Relaxed crystal structures

CaO2 (Pa-3), relaxed in r2SCAN+rVV10:
{"group": "Pa-3", "cell": {"a": 5.392}, "sites": [["Ca", "4a", 0, 0, 0], ["O", "8c", 0.4202, 0.4202, 0.4202]]}

CaO2 (C2/c), relaxed in r2SCAN+rVV10:
{"group": "C2/c", "cell": {"a": 7.059, "b": 3.542, "c": 6.664, "beta": 118.87}, "sites": [["Ca", "4e", 0, 0.1581, 0.25], ["O", "8f", 0.1662, 0.3432, 0.0203]]}

CaO2 (I41/acd), relaxed in r2SCAN+rVV10:
{"group": "I4_1/acd", "origin": 2, "cell": {"a": 5.722, "c": 9.162}, "sites": [["Ca", "8a", 0, 0.25, 0.375], ["O", "16f", 0.092, 0.342, 0.125]]}

CaMg(O2)2 (R-3), relaxed in r2SCAN+rVV10:
{"group": "R-3", "cell": {"a": 7.188, "c": 17.934}, "sites": [["Ca", "3a", 0, 0, 0], ["Ca", "9e", 0.5, 0, 0], ["Mg", "3b", 0, 0, 0.5], ["Mg", "9d", 0.5, 0, 0.5], ["O", "6c", 0, 0, 0.2011], ["O", "6c", 0, 0, 0.2838], ["O", "18f", 0.6205, 0.0592, 0.2548], ["O", "18f", 0.3937, 0.945, 0.2281]]}

CaO2 (C2/c), relaxed in r2SCAN+rVV10:
{"group": "C2/c", "cell": {"a": 6.756, "b": 3.616, "c": 6.973, "beta": 118.31}, "sites": [["Ca", "4e", 0, 0.1444, 0.25], ["O", "8f", 0.2574, 0.3556, 0.9118]]}

SrCa(O2)2 (C2), relaxed in r2SCAN+rVV10:
{"group": "C2", "cell": {"a": 7.22, "b": 3.634, "c": 6.942, "beta": 118.94}, "sites": [["Ca", "2a", 0, 0.162, 0], ["Sr", "2b", 0, 0.8309, 0.5], ["O", "4c", 0.1736, 0.3369, 0.7867], ["O", "4c", 0.3376, 0.1654, 0.7432]]}

CaO2 (P3121), relaxed in r2SCAN+rVV10:
{"group": "P3_121", "cell": {"a": 3.757, "c": 9.265}, "sites": [["Ca", "3b", 0.5147, 0, "5/6"], ["O", "6c", 0.8101, 0.1574, 0.3916]]}

BaCa6Mg3Sn2Si6O24 (P-3), relaxed in r2SCAN+rVV10:
{"group": "P-3", "cell": {"a": 9.335, "c": 6.755}, "sites": [["Ba", "1a", 0, 0, 0], ["Ca", "6g", 0.0047, 0.3331, 0.3381], ["Mg", "1b", 0, 0, 0.5], ["Mg", "2d", "1/3", "2/3", 0.5113], ["Sn", "2d", "1/3", "2/3", 0.0541], ["Si", "6g", 0.0029, 0.3392, 0.7778], ["O", "6g", 0.0244, 0.1922, 0.6725], ["O", "6g", 0.0257, 0.3438, 0.0118], ["O", "6g", 0.1277, 0.5043, 0.6514], ["O", "6g", 0.1832, 0.6975, 0.2924]]}

Ca3Cd(O2)4 (R-3), relaxed in r2SCAN:
{"group": "R-3", "cell": {"a": 7.622, "c": 9.324}, "sites": [["Cd", "3a", 0, 0, 0], ["Ca", "9e", 0.5, 0, 0], ["O", "6c", 0, 0, 0.4202], ["O", "18f", 0.8828, 0.2718, 0.1954]]}

Ca2Al2GeO7 (P-421m), relaxed in r2SCAN:
{"group": "P-42_1m", "cell": {"a": 7.752, "c": 5.119}, "sites": [["Ca", "4e", 0.3449, 0.1551, 0.514], ["Ge", "2a", 0, 0, 0], ["Al", "4e", 0.1421, 0.3579, 0.9661], ["O", "2c", 0.5, 0, 0.1835], ["O", "4e", 0.145, 0.355, 0.3004], ["O", "8f", 0.0932, 0.1597, 0.8054]]}

Ca4Al5O10(AsO4) (Cm), relaxed in r2SCAN:
{"group": "Cm", "cell": {"a": 10.996, "b": 10.941, "c": 5.107, "beta": 88.22}, "sites": [["Ca", "2a", 0.348, 0, 0.514], ["Ca", "2a", 0.6463, 0, 0.554], ["Ca", "4b", 0.4616, 0.3272, 0.5033], ["As", "2a", 0.132, 0, 0.9631], ["Al", "2a", 0.8402, 0, 0.9895], ["Al", "4b", 0.4901, 0.1429, 0.056], ["Al", "4b", 0.2367, 0.2451, 0.0287], ["O", "2a", -0.0086, 0, 0.8315], ["O", "2a", 0.5141, 0, 0.1985], ["O", "2a", 0.1319, 0, 0.2869], ["O", "2a", 0.8451, 0, 0.3241], ["O", "4b", 0.4855, 0.1401, 0.7187], ["O", "4b", 0.2045, 0.1188, 0.8097], ["O", "4b", 0.7787, 0.1285, 0.836], ["O", "4b", 0.599, 0.237, 0.1963], ["O", "4b", 0.3547, 0.1947, 0.2206]]}

KCa3Al3Ge3O14 (Cm), relaxed in r2SCAN:
{"group": "Cm", "cell": {"a": 11.188, "b": 11.074, "c": 5.207, "beta": 88.28}, "sites": [["Ca", "2a", 0.342, 0, 0.51], ["K", "2a", 0.6708, 0, 0.5118], ["Ca", "4b", 0.485, 0.3443, 0.4889], ["Ge", "2a", 0.1496, 0, 0.9613], ["Al", "2a", 0.8681, 0, 0.9671], ["Ge", "4b", 0.4953, 0.1479, 0.0332], ["Al", "4b", 0.2528, 0.2489, 0.0022], ["O", "2a", 0.012, 0, 0.8068], ["O", "2a", 0.498, 0, 0.1679], ["O", "2a", 0.1527, 0, 0.2912], ["O", "2a", 0.8876, 0, 0.2925], ["O", "4b", 0.4876, 0.1503, 0.7064], ["O", "4b", 0.2246, 0.1221, 0.8078], ["O", "4b", 0.8053, 0.1287, 0.8294], ["O", "4b", 0.615, 0.2243, 0.1727], ["O", "4b", 0.369, 0.2044, 0.2115]]}

KCa3GaAl2Ge3O14 (Cm), relaxed in r2SCAN+rVV10:
{"group": "Cm", "cell": {"a": 11.166, "b": 11.1, "c": 5.198, "beta": 88.27}, "sites": [["Ca", "2a", 0.342, 0, 0.51], ["K", "2a", 0.6689, 0, 0.5119], ["Ca", "4b", 0.485, 0.343, 0.4923], ["Ge", "2a", 0.15, 0, 0.9606], ["Ga", "2a", 0.8634, 0, 0.9712], ["Ge", "4b", 0.4952, 0.1477, 0.0328], ["Al", "4b", 0.2523, 0.2476, 0.0009], ["O", "2a", 0.0142, 0, 0.8], ["O", "2a", 0.497, 0, 0.1676], ["O", "2a", 0.1531, 0, 0.2908], ["O", "2a", 0.8861, 0, 0.3083], ["O", "4b", 0.488, 0.1494, 0.7054], ["O", "4b", 0.2255, 0.1214, 0.8066], ["O", "4b", 0.8034, 0.1338, 0.8143], ["O", "4b", 0.6152, 0.2237, 0.173], ["O", "4b", 0.3692, 0.2055, 0.2108]]}

KCa3GaAl2Ge3O14 (P1), relaxed in r2SCAN+rVV10:
{"group": "P1", "cell": {"a": 7.88, "b": 7.869, "c": 5.191, "alpha": 90.15, "beta": 89.66, "gamma": 90.59}, "sites": [["K", "1a", 0.3295, 0.6655, 0.4975], ["Ca", "1a", 0.6673, 0.3394, 0.5158], ["Ca", "1a", 0.8293, 0.8619, 0.4871], ["Ca", "1a", 0.1371, 0.172, 0.4841], ["Ge", "1a", 0.1279, 0.8689, 0.9651], ["Ge", "1a", 0.6527, 0.642, 0.0367], ["Ge", "1a", 0.353, 0.3494, 0.0354], ["Al", "1a", 0.8495, 0.1539, 0.9587], ["Al", "1a", 0.9946, 0.5007, 0.0012], ["Ga", "1a", 0.4992, 0.0042, 0.0005], ["O", "1a", 0.9909, 0.0105, 0.8066], ["O", "1a", 0.513, 0.4848, 0.1671], ["O", "1a", 0.1079, 0.8897, 0.2931], ["O", "1a", 0.8466, 0.1543, 0.2903], ["O", "1a", 0.6617, 0.6444, 0.7083], ["O", "1a", 0.3548, 0.3374, 0.7075], ["O", "1a", 0.3225, 0.9187, 0.8173], ["O", "1a", 0.0707, 0.6739, 0.8255], ["O", "1a", 0.9088, 0.3441, 0.8028], ["O", "1a", 0.6615, 0.0967, 0.7953], ["O", "1a", 0.8365, 0.5851, 0.2094], ["O", "1a", 0.4011, 0.165, 0.2144], ["O", "1a", 0.5971, 0.8334, 0.1926], ["O", "1a", 0.1609, 0.4108, 0.1835]]}
